Relaxed surfaces of CaIrSn2 (Cmcm)

Miller indices refer to the conventional cell with roughly a = 4.3 Å, b = 10.8 Å, c = 7.6 Å. A slab's termination, or an adsorbate's site, needn't be the most stable one. Unless it was free, the lattice is the bulk crystal's, which may come from another functional.

A (010) slab (6 Ca, 6 Ir and 12 Sn atoms), relaxed in r2SCAN:
24
Lattice="4.3279 0 0 0 7.5789 0 0 0 29.8286" pbc="T T F"
Ca 0 5.684 7.71
Sn 2.164 0.381 8.316
Sn 2.164 3.409 8.316
Ir 0 1.895 9.114
Ir 2.164 5.684 9.997
Sn 0 4.134 10.634
Sn 0 7.234 10.634
Ca 2.164 1.895 11.451
Ca 2.164 5.684 12.938
Sn 0 0.354 13.771
Sn 0 3.436 13.771
Ir 2.164 1.895 14.498
Ir 0 5.684 15.33
Sn 2.164 4.143 16.057
Sn 2.164 7.225 16.057
Ca 0 1.895 16.89
Ca 0 5.684 18.377
Sn 2.164 0.344 19.195
Sn 2.164 3.445 19.195
Ir 0 1.895 19.832
Ir 2.164 5.684 20.715
Sn 0 4.17 21.513
Sn 0 7.198 21.513
Ca 2.164 1.895 22.119

A (170) slab (16 Ca, 16 Ir and 32 Sn atoms), relaxed in r2SCAN:
64
Lattice="7.5789 0 0 0 16.0901 0 0 0 26.7723" pbc="T T F"
Sn 4.108 13.459 7.681
Sn 7.26 13.459 7.681
Ca 1.895 15.736 7.746
Ir 5.684 11.342 7.973
Sn 0.434 10.615 8.928
Sn 3.356 10.615 8.928
Sn 4.159 1.504 9.027
Sn 7.209 1.504 9.027
Ca 1.895 3.74 9.121
Ca 5.684 8.426 9.053
Ir 5.684 15.323 9.12
Ir 1.895 12.931 9.206
Sn 4.153 5.578 10.404
Sn 7.216 5.578 10.404
Ca 1.895 7.89 10.415
Ir 5.684 3.284 10.479
Ca 5.684 12.445 10.536
Sn 0.351 14.774 10.51
Sn 3.439 14.774 10.51
Ir 1.895 0.936 10.621
Sn 0.35 2.787 11.909
Sn 3.44 2.787 11.909
Ir 5.684 7.409 11.854
Sn 4.128 9.674 11.928
Sn 7.24 9.674 11.928
Ca 1.895 11.974 11.935
Ca 5.684 0.461 11.986
Ir 1.895 5.048 11.986
Sn 0.35 6.869 13.303
Sn 3.44 6.869 13.303
Ca 5.684 4.554 13.374
Ir 1.895 9.132 13.411
Ir 5.684 11.448 13.361
Ca 1.895 16.026 13.399
Sn 4.139 13.711 13.47
Sn 7.229 13.711 13.47
Ca 1.895 4.029 14.786
Ca 5.684 8.606 14.838
Sn 0.339 10.906 14.844
Sn 3.451 10.906 14.844
Ir 5.684 15.532 14.787
Sn 4.139 1.703 14.864
Sn 7.229 1.703 14.864
Ir 1.895 13.171 14.918
Ir 5.684 3.554 16.151
Ca 1.895 8.135 16.236
Ir 1.895 1.206 16.293
Sn 4.14 5.806 16.262
Sn 7.228 5.806 16.262
Ca 5.684 12.69 16.357
Sn 0.363 15.003 16.369
Sn 3.426 15.003 16.369
Ir 5.684 7.649 17.566
Ca 5.684 0.75 17.651
Sn 0.37 2.986 17.745
Sn 3.42 2.986 17.745
Ir 1.895 5.257 17.652
Ca 1.895 12.154 17.719
Sn 4.223 9.965 17.844
Sn 7.145 9.965 17.844
Ir 1.895 9.238 18.8
Ca 5.684 4.844 19.026
Sn 0.318 7.121 19.091
Sn 3.471 7.121 19.091

A (041) slab (10 Ca, 10 Ir and 20 Sn atoms), relaxed in r2SCAN:
40
Lattice="4.3279 0 0 2.164 16.0996 0 0 0 27.1395" pbc="T T F"
Sn 2.164 14.807 7.514
Sn 2.163 2.715 8.081
Ir 4.328 1.238 8.494
Sn 2.164 11.855 8.485
Ca 4.327 5.024 8.551
Ca 4.328 9.492 8.612
Ir 4.328 13.455 8.82
Sn 4.328 16.071 9.421
Sn 2.164 7.431 9.885
Ir 2.164 10.102 10.784
Sn 4.328 11.781 10.946
Ca 2.164 14.201 10.964
Ca 4.328 2.152 11.127
Sn 2.164 4.552 11.101
Ir 4.328 6.208 11.26
Sn 4.328 8.831 11.888
Sn 2.164 0.292 12.626
Ir 2.164 2.947 13.353
Sn 4.328 4.633 13.483
Ca 2.164 7.056 13.491
Ca 2.164 11.05 13.649
Sn 4.328 13.473 13.657
Ir 2.164 15.159 13.786
Sn 4.328 1.714 14.513
Sn 4.328 9.275 15.252
Ir 4.328 11.898 15.879
Sn 2.164 13.554 16.038
Ca 4.328 15.954 16.012
Ca 2.164 3.904 16.176
Sn 4.328 6.325 16.194
Ir 2.164 8.004 16.355
Sn 2.164 10.675 17.255
Sn 4.328 2.035 17.719
Ir 4.328 4.651 18.32
Ca 4.328 8.614 18.527
Ir 2.164 0.769 18.646
Ca 4.329 13.081 18.589
Sn 2.164 6.25 18.654
Sn 2.164 15.391 19.058
Sn 2.164 3.299 19.625

A (112) slab (8 Ca, 8 Ir and 16 Sn atoms), relaxed in r2SCAN:
32
Lattice="5.8411 0 0 -2.6344 11.049 0 0 0 24.61" pbc="T T F"
Sn 3.323 1.258 7.357
Ca -0.627 3.988 7.878
Sn -0.703 7.347 7.855
Ir -0.47 9.982 7.936
Sn 2.379 5.815 8.191
Ca 2.323 9.203 8.179
Sn 0.628 0.957 8.8
Ir 2.17 3.217 8.837
Ir 3.664 7.09 10.319
Sn -0.693 9.365 10.42
Ca 3.546 1.126 10.692
Sn 3.618 4.414 10.766
Ca 0.691 6.274 10.968
Sn 0.665 3.042 11.054
Ir 0.519 0.347 11.566
Sn 2.248 9.072 11.596
Ir 2.115 4.2 13.044
Sn 3.593 6.524 13.014
Sn 1.97 1.505 13.556
Ca -0.691 9.322 13.642
Sn 4.857 0.133 13.844
Ca 4.93 3.421 13.918
Sn 0.693 6.231 14.19
Ir 2.177 8.506 14.291
Ir 0.464 1.33 15.773
Sn 2.007 3.59 15.81
Ca 3.518 6.393 16.431
Sn 3.462 9.781 16.419
Ca 3.261 0.559 16.732
Ir 0.47 5.614 16.674
Sn 0.703 8.249 16.755
Sn -0.688 3.289 17.253
